Relaxed surfaces of KAlSe2 (I4/mcm)

Miller indices refer to the conventional cell with roughly a = 8.0 Å, c = 6.5 Å. A slab's termination, or an adsorbate's site, needn't be the most stable one. Unless it was free, the lattice is the bulk crystal's, which may come from another functional.

A (110) slab (6 Al, 6 K and 12 Se atoms), relaxed in r2SCAN:
24
Lattice="6.4259 0 0 3.213 5.7105 0 0 0 32.6915" pbc="T T F"
K 1.606 0 8.141
Se 6.426 2.855 8.787
Se 3.202 1.063 10.65
Al 4.825 2.829 10.624
Al 8.027 2.881 10.624
Se 3.224 4.647 10.65
Se 6.426 2.855 12.424
K 1.606 0 13.485
K 4.819 0 13.493
Se 3.213 2.855 14.538
Se 6.426 1.049 16.346
Al 1.608 2.855 16.346
Al 4.818 2.856 16.346
Se 6.426 4.661 16.346
Se 3.213 2.855 18.153
K 1.606 0 19.207
K 4.819 0 19.198
Se 6.426 2.855 20.267
Se 3.202 1.063 22.042
Se 3.224 4.647 22.042
Al 4.825 2.829 22.068
Al 8.027 2.881 22.068
Se 6.426 2.855 23.904
K 1.606 0 24.551

A (110) slab (6 Al, 6 K and 12 Se atoms), relaxed in r2SCAN with the first 11 atoms held:
24
Lattice="6.4259 0 0 3.213 5.7105 0 0 0 31.643" pbc="T T F"
Se 6.426 2.855 12.442
K 1.606 0 13.491
K 4.819 0 13.491
Se 3.213 2.855 14.539
Se 6.426 1.049 16.346
Al 1.606 2.855 16.346
Al 4.819 2.855 16.346
Se 6.426 4.662 16.346
Se 3.213 2.855 18.152
K 1.606 0 19.201
K 4.819 0 19.201
K 1.606 0 7.916
K 4.819 0 7.916
Se 6.426 2.855 8.779
Se 3.213 1.057 10.587
Se 3.213 4.654 10.587
Al 4.833 2.855 10.655
Al 8.019 2.855 10.655
Se 6.426 2.855 20.115
Se 3.213 1.065 21.925
Se 3.213 4.645 21.925
Al 4.826 2.855 21.981
Al 8.026 2.855 21.981
Se 6.426 2.855 23.743

A (100) slab (6 Al, 6 K and 12 Se atoms), relaxed in r2SCAN:
24
Lattice="6.4259 0 0 0 8.0759 0 0 0 26.191" pbc="T T F"
Se 0 2.7 7.765
Se 3.213 5.376 7.765
Al 1.606 4.038 8.962
Al 4.819 4.038 8.962
K 1.606 0 9.17
K 4.819 0 9.17
Se 3.213 2.746 10.255
Se 0 5.33 10.255
Se 0 1.291 11.834
Se 3.213 6.785 11.834
Al 1.606 0 13.095
Al 4.819 0 13.095
K 1.606 4.038 13.095
K 4.819 4.038 13.095
Se 3.213 1.291 14.357
Se 0 6.785 14.357
Se 0 2.746 15.936
Se 3.213 5.33 15.936
K 1.606 0 17.021
K 4.819 0 17.021
Al 1.606 4.038 17.229
Al 4.819 4.038 17.229
Se 3.213 2.7 18.426
Se 0 5.376 18.426

A (301) slab (10 Al, 10 K and 20 Se atoms), relaxed in r2SCAN:
40
Lattice="8.0759 0 0 4.0379 10.4505 0 0 0 27.8482" pbc="T T F"
K 3.782 6.273 7.488
Se 5.538 0.658 7.8
Se 9.034 6.994 8.611
Al 8.77 9.197 8.891
Se 2.82 3.487 8.989
K 8.272 0.976 9.548
Al 4.198 1.614 9.567
Se 7.037 10.073 10.222
Se 5.349 6.439 10.269
K 8.162 4.415 10.697
Al 4.069 4.48 10.834
Se 5.444 2.578 11.37
Se 10.785 9.356 11.532
Al 4.026 7.401 12.034
K 8.063 7.356 12.054
Se 2.749 5.43 12.608
Se 1.275 1.873 12.728
Al 4.016 10.368 13.324
K 8.086 10.359 13.36
Se 5.291 8.391 13.84
Se 6.823 4.866 14.008
K 4.028 2.898 14.488
Al 8.098 2.889 14.524
Se 6.801 0.933 15.121
Se 9.365 7.827 15.24
K 4.051 5.901 15.795
Al 8.088 5.856 15.814
Se 9.405 3.901 16.316
Se 2.632 0.228 16.478
Al 8.045 8.777 17.014
K 3.952 8.842 17.151
Se 5.077 3.184 17.626
Se 6.765 6.818 17.579
Al 3.878 1.192 18.281
K 7.879 1.83 18.3
Se 9.293 9.77 18.859
Al 3.344 4.06 18.957
Se 3.079 6.263 19.238
Se 2.538 2.149 20.048
K 8.332 6.984 20.36
